Relaxed structures from a DFT study of C2H5 adsorbed on Mo(321)

They can include metastable forms and reference structures, such as a clean host or a free molecule. Learned potentials proposed many of the starting structures, and made any amorphous part.

A slab (C2H5Mo66), relaxed in rev-vdW-DF2 with the first 30 atoms held:
73
Lattice="9.9571 0 0 -1.9914 11.1768 0 0 0 25" pbc="T T F"
Mo 0 0 6
Mo 7.966 1.863 6
Mo 5.974 3.726 6
Mo 3.983 5.588 6
Mo 1.991 7.451 6
Mo 0 9.314 6
Mo 2.987 0.532 6.841
Mo 0.996 2.395 6.841
Mo 8.961 4.258 6.841
Mo 6.97 6.121 6.841
Mo 4.978 7.983 6.841
Mo 2.987 9.846 6.841
Mo 5.974 1.065 7.683
Mo 3.983 2.927 7.683
Mo 1.991 4.79 7.683
Mo 0 6.653 7.683
Mo 7.966 8.516 7.683
Mo 5.974 10.379 7.683
Mo 8.961 1.597 8.525
Mo 6.97 3.46 8.525
Mo 4.978 5.322 8.525
Mo 2.987 7.185 8.525
Mo 0.996 9.048 8.525
Mo -0.996 10.911 8.525
Mo 3.983 0.266 9.366
Mo 1.991 2.129 9.366
Mo 0 3.992 9.366
Mo 7.966 5.854 9.366
Mo 5.974 7.717 9.366
Mo 3.983 9.58 9.366
Mo 6.989 0.799 10.211
Mo 5.001 2.657 10.219
Mo 3.008 4.518 10.216
Mo 1.018 6.38 10.22
Mo -0.979 8.239 10.223
Mo 6.989 10.103 10.216
Mo 0.037 1.301 11.068
Mo 8.006 3.169 11.073
Mo 6.015 5.034 11.069
Mo 4.02 6.897 11.07
Mo 2.026 8.756 11.063
Mo 0.037 10.618 11.067
Mo 3.019 1.844 11.901
Mo 1.034 3.704 11.908
Mo -0.965 5.575 11.914
Mo 6.993 7.442 11.904
Mo 4.988 9.314 11.86
Mo 3.026 11.161 11.9
Mo 7.982 0.504 12.776
Mo 5.996 2.378 12.77
Mo 4.006 4.246 12.771
Mo 2.012 6.105 12.771
Mo 0.018 7.964 12.771
Mo 7.974 9.817 12.775
Mo 0.963 1.079 13.478
Mo 8.932 2.939 13.483
Mo 6.94 4.842 13.485
Mo 4.966 6.683 13.464
Mo 2.974 8.553 13.469
Mo 0.965 10.402 13.47
Mo 3.953 1.57 14.217
Mo 1.98 3.421 14.225
Mo -0.023 5.272 14.216
Mo 3.989 10.873 14.231
Mo 7.917 7.174 14.341
Mo 5.975 9.036 14.268
H -0.666 7.811 15.828
C 7.096 8.191 16.189
H 6.54 9.135 16.435
C -1.386 8.351 16.54
H -1.054 9.396 16.475
H 6.601 7.393 16.762
H -1.13 7.921 17.52

A slab (C2H5Mo66), relaxed in rev-vdW-DF2 with the first 30 atoms held:
73
Lattice="9.9571 0 0 -1.9914 11.1768 0 0 0 25" pbc="T T F"
Mo 0 0 6
Mo 7.966 1.863 6
Mo 5.974 3.726 6
Mo 3.983 5.588 6
Mo 1.991 7.451 6
Mo 0 9.314 6
Mo 2.987 0.532 6.841
Mo 0.996 2.395 6.841
Mo 8.961 4.258 6.841
Mo 6.97 6.121 6.841
Mo 4.978 7.983 6.841
Mo 2.987 9.846 6.841
Mo 5.974 1.065 7.683
Mo 3.983 2.927 7.683
Mo 1.991 4.79 7.683
Mo 0 6.653 7.683
Mo 7.966 8.516 7.683
Mo 5.974 10.379 7.683
Mo 8.961 1.597 8.525
Mo 6.97 3.46 8.525
Mo 4.978 5.322 8.525
Mo 2.987 7.185 8.525
Mo 0.996 9.048 8.525
Mo -0.996 10.911 8.525
Mo 3.983 0.266 9.366
Mo 1.991 2.129 9.366
Mo 0 3.992 9.366
Mo 7.966 5.854 9.366
Mo 5.974 7.717 9.366
Mo 3.983 9.58 9.366
Mo 6.987 0.787 10.216
Mo 4.999 2.661 10.215
Mo 3.009 4.521 10.216
Mo 1.018 6.385 10.217
Mo -0.971 8.245 10.217
Mo 6.986 10.104 10.224
Mo 0.038 1.299 11.07
Mo 8.001 3.161 11.069
Mo 6.014 5.032 11.069
Mo 4.027 6.897 11.068
Mo 2.034 8.763 11.071
Mo 0.036 10.619 11.069
Mo 4.996 0.001 11.87
Mo 3.016 1.854 11.898
Mo 1.029 3.707 11.904
Mo -0.959 5.571 11.903
Mo 7.015 7.43 11.9
Mo 5 9.306 11.912
Mo 7.963 0.504 12.795
Mo 5.986 2.367 12.762
Mo 4.002 4.243 12.772
Mo 2.016 6.108 12.765
Mo 0.029 7.97 12.775
Mo 7.982 9.815 12.79
Mo 0.958 1.092 13.477
Mo 8.928 2.944 13.473
Mo 6.941 4.814 13.481
Mo 4.955 6.686 13.481
Mo 2.977 8.556 13.468
Mo 1.007 10.414 13.473
Mo 3.952 1.579 14.203
Mo 1.954 3.44 14.224
Mo -0.019 5.295 14.219
Mo 7.955 7.148 14.237
Mo 5.983 8.991 14.269
Mo 4.071 10.899 14.348
H 6.186 0.98 15.929
C 5.088 10.08 16.183
H 6.154 9.765 16.35
C 6.892 0.346 16.611
H 7.823 0.927 16.598
H 4.443 9.384 16.736
H 6.386 0.447 17.581

A slab (C2H5Mo66), relaxed in rev-vdW-DF2 with the first 30 atoms held:
73
Lattice="9.9571 0 0 -1.9914 11.1768 0 0 0 25" pbc="T T F"
Mo 0 0 6
Mo 7.966 1.863 6
Mo 5.974 3.726 6
Mo 3.983 5.588 6
Mo 1.991 7.451 6
Mo 0 9.314 6
Mo 2.987 0.532 6.841
Mo 0.996 2.395 6.841
Mo 8.961 4.258 6.841
Mo 6.97 6.121 6.841
Mo 4.978 7.983 6.841
Mo 2.987 9.846 6.841
Mo 5.974 1.065 7.683
Mo 3.983 2.927 7.683
Mo 1.991 4.79 7.683
Mo 0 6.653 7.683
Mo 7.966 8.516 7.683
Mo 5.974 10.379 7.683
Mo 8.961 1.597 8.525
Mo 6.97 3.46 8.525
Mo 4.978 5.322 8.525
Mo 2.987 7.185 8.525
Mo 0.996 9.048 8.525
Mo -0.996 10.911 8.525
Mo 3.983 0.266 9.366
Mo 1.991 2.129 9.366
Mo 0 3.992 9.366
Mo 7.966 5.854 9.366
Mo 5.974 7.717 9.366
Mo 3.983 9.58 9.366
Mo 6.986 0.79 10.223
Mo 4.996 2.65 10.216
Mo 3.007 4.523 10.215
Mo 1.018 6.384 10.216
Mo -0.973 8.247 10.217
Mo 6.995 10.108 10.217
Mo 0.036 1.305 11.069
Mo 8.004 3.162 11.069
Mo 6.01 5.024 11.069
Mo 4.023 6.895 11.069
Mo 2.036 8.76 11.068
Mo 0.043 10.626 11.071
Mo 3.004 1.864 11.871
Mo 1.025 3.717 11.898
Mo -0.962 5.569 11.904
Mo 7.006 7.433 11.903
Mo 5.023 9.293 11.9
Mo 3.009 11.169 11.912
Mo 7.982 0.501 12.79
Mo 5.972 2.367 12.794
Mo 3.994 4.23 12.762
Mo 2.011 6.106 12.772
Mo 0.025 7.971 12.765
Mo 7.995 9.833 12.775
Mo 1.008 1.1 13.473
Mo 8.924 2.955 13.477
Mo 6.936 4.807 13.473
Mo 4.949 6.677 13.481
Mo 2.964 8.549 13.481
Mo 0.987 10.42 13.468
Mo 1.96 3.442 14.203
Mo -0.038 5.303 14.225
Mo 7.946 7.158 14.219
Mo 5.964 9.011 14.236
Mo 4.072 1.585 14.347
Mo 3.993 10.855 14.268
H 4.184 2.84 15.935
C 5.095 0.77 16.182
H 6.161 0.459 16.348
C 4.902 2.213 16.61
H 5.829 2.8 16.592
H 4.453 0.072 16.737
H 4.402 2.308 17.585

A slab (C2H5Mo66), relaxed in rev-vdW-DF2 with the first 30 atoms held:
73
Lattice="9.9571 0 0 -1.9914 11.1768 0 0 0 25" pbc="T T F"
Mo 0 0 6
Mo 7.966 1.863 6
Mo 5.974 3.726 6
Mo 3.983 5.588 6
Mo 1.991 7.451 6
Mo 0 9.314 6
Mo 2.987 0.532 6.841
Mo 0.996 2.395 6.841
Mo 8.961 4.258 6.841
Mo 6.97 6.121 6.841
Mo 4.978 7.983 6.841
Mo 2.987 9.846 6.841
Mo 5.974 1.065 7.683
Mo 3.983 2.927 7.683
Mo 1.991 4.79 7.683
Mo 0 6.653 7.683
Mo 7.966 8.516 7.683
Mo 5.974 10.379 7.683
Mo 8.961 1.597 8.525
Mo 6.97 3.46 8.525
Mo 4.978 5.322 8.525
Mo 2.987 7.185 8.525
Mo 0.996 9.048 8.525
Mo -0.996 10.911 8.525
Mo 3.983 0.266 9.366
Mo 1.991 2.129 9.366
Mo 0 3.992 9.366
Mo 7.966 5.854 9.366
Mo 5.974 7.717 9.366
Mo 3.983 9.58 9.366
Mo 6.99 0.798 10.215
Mo 5.001 2.658 10.216
Mo 3.01 4.522 10.217
Mo 1.021 6.383 10.217
Mo -0.98 8.241 10.224
Mo 6.987 10.101 10.216
Mo 0.036 1.299 11.069
Mo 8.005 3.169 11.069
Mo 6.019 5.034 11.068
Mo 4.026 6.9 11.071
Mo 2.028 8.756 11.07
Mo 0.038 10.613 11.07
Mo 3.021 1.844 11.904
Mo 1.032 3.708 11.903
Mo -0.951 5.567 11.9
Mo 6.992 7.444 11.913
Mo 4.996 9.315 11.871
Mo 3.016 11.168 11.898
Mo 7.977 0.504 12.762
Mo 5.993 2.38 12.772
Mo 4.007 4.245 12.765
Mo 2.02 6.107 12.775
Mo 0.016 7.952 12.791
Mo 7.964 9.818 12.794
Mo 0.962 1.081 13.473
Mo 8.932 2.951 13.481
Mo 6.946 4.823 13.481
Mo 4.968 6.694 13.467
Mo 2.998 8.552 13.473
Mo 0.958 10.406 13.477
Mo 3.945 1.577 14.225
Mo 1.972 3.432 14.219
Mo -0.011 5.286 14.237
Mo 3.952 10.892 14.203
Mo 7.975 7.128 14.269
Mo 6.062 9.037 14.348
H 6.2 10.3 15.935
C 7.074 8.216 16.183
H 8.133 7.883 16.356
C 6.906 9.662 16.61
H 7.843 10.232 16.59
H 6.416 7.53 16.735
H 6.409 9.767 17.586

A slab (C2H5Mo66), relaxed in rev-vdW-DF2 with the first 30 atoms held:
73
Lattice="9.9571 0 0 -1.9914 11.1768 0 0 0 25" pbc="T T F"
Mo 0 0 6
Mo 7.966 1.863 6
Mo 5.974 3.726 6
Mo 3.983 5.588 6
Mo 1.991 7.451 6
Mo 0 9.314 6
Mo 2.987 0.532 6.841
Mo 0.996 2.395 6.841
Mo 8.961 4.258 6.841
Mo 6.97 6.121 6.841
Mo 4.978 7.983 6.841
Mo 2.987 9.846 6.841
Mo 5.974 1.065 7.683
Mo 3.983 2.927 7.683
Mo 1.991 4.79 7.683
Mo 0 6.653 7.683
Mo 7.966 8.516 7.683
Mo 5.974 10.379 7.683
Mo 8.961 1.597 8.525
Mo 6.97 3.46 8.525
Mo 4.978 5.322 8.525
Mo 2.987 7.185 8.525
Mo 0.996 9.048 8.525
Mo -0.996 10.911 8.525
Mo 3.983 0.266 9.366
Mo 1.991 2.129 9.366
Mo 0 3.992 9.366
Mo 7.966 5.854 9.366
Mo 5.974 7.717 9.366
Mo 3.983 9.58 9.366
Mo 6.993 0.792 10.227
Mo 5 2.651 10.221
Mo 3.009 4.515 10.214
Mo 1.017 6.382 10.21
Mo -0.973 8.243 10.219
Mo 6.993 10.105 10.219
Mo 0.035 1.298 11.063
Mo 8.005 3.166 11.077
Mo 6.013 5.028 11.071
Mo 4.022 6.891 11.069
Mo 2.041 8.759 11.06
Mo 0.038 10.622 11.07
Mo 3.013 1.852 11.897
Mo 1.019 3.706 11.896
Mo -0.956 5.573 11.899
Mo 7.005 7.427 11.9
Mo 5.025 9.292 11.908
Mo 3.028 11.173 11.918
Mo 8.002 0.518 12.774
Mo 5.997 2.376 12.802
Mo 4.005 4.219 12.774
Mo 2.023 6.111 12.762
Mo 0.026 7.964 12.773
Mo 8.006 9.839 12.778
Mo 1 10.356 13.45
Mo 1.007 1.062 13.511
Mo 8.941 2.97 13.475
Mo 6.933 4.819 13.487
Mo 4.945 6.667 13.483
Mo 2.965 8.531 13.486
Mo 1.956 3.516 14.229
Mo -0.01 5.309 14.228
Mo 7.932 7.15 14.22
Mo 5.976 9.012 14.222
Mo 3.978 10.882 14.211
Mo 3.912 1.554 14.301
H 1.131 1.002 15.681
C 1.978 1.754 15.74
H 3.933 0.657 16.172
H 1.493 2.643 16.234
C 3.055 1.206 16.677
H 2.675 0.404 17.329
H 3.5 1.998 17.295
